Relaxed point defects in HfPd2 (I4/mmm)

Each is one defect in a periodic cell, named by the atoms that it adds and removes. Nearby atoms may have rearranged, and its site needn't be the most stable one. Unless it was free, the lattice is the bulk crystal's, which may come from another functional.

One interstitial He atom (HeHf16Pd32), relaxed in r2SCAN with the lattice free:
49
Lattice="6.8475 6.8236 -0.0049 6.8475 -6.8236 0.0049 0 -6.8173 -8.743" pbc="T T T"
Hf 6.847 -10.224 -8.721
Hf 6.847 -6.851 -8.741
Pd 5.191 -5.091 -7.387
Pd 8.504 -5.091 -7.387
Pd 5.12 -8.546 -7.317
Pd 8.575 -8.546 -7.317
Pd 1.719 -5.127 -7.337
Pd 11.976 -5.127 -7.337
He 6.847 -2.441 -7.294
Pd 4.866 -1.511 -7.33
Pd 8.829 -1.511 -7.33
Pd 6.847 -10.234 -5.79
Pd 6.847 -6.814 -5.774
Pd 3.462 -3.45 -5.776
Pd 10.233 -3.45 -5.776
Pd 6.847 0.012 -5.792
Pd 3.496 -6.733 -5.737
Pd 10.198 -6.733 -5.737
Pd 6.847 -3.651 -5.621
Hf 5.132 -8.537 -4.393
Hf 8.563 -8.537 -4.393
Hf 1.715 -5.125 -4.379
Hf 5.116 -1.695 -4.369
Hf 8.578 -1.695 -4.369
Hf 5.133 1.699 -4.384
Hf 5.131 -5.132 -4.266
Hf 8.564 -5.132 -4.266
Pd 3.405 -3.389 -2.953
Pd 10.29 -3.389 -2.953
Pd 6.847 -0.026 -2.981
Pd 6.847 3.436 -2.992
Pd 6.847 -6.866 -2.942
Pd 6.847 -3.349 -2.908
Pd 3.426 -0.041 -2.949
Pd 10.269 -0.041 -2.949
Pd 5.143 1.69 -1.476
Pd 8.552 1.69 -1.476
Pd 5.142 -5.11 -1.41
Pd 8.553 -5.11 -1.41
Pd 1.706 -1.698 -1.377
Pd 5.133 -1.709 -1.398
Pd 8.562 -1.709 -1.398
Pd 11.989 -1.698 -1.377
Hf 6.847 3.322 -0.208
Hf 6.847 -6.791 -0.013
Hf 3.424 -3.411 -0.011
Hf 10.271 -3.411 -0.011
Hf 3.469 0.044 -0.038
Hf 10.226 0.044 -0.038
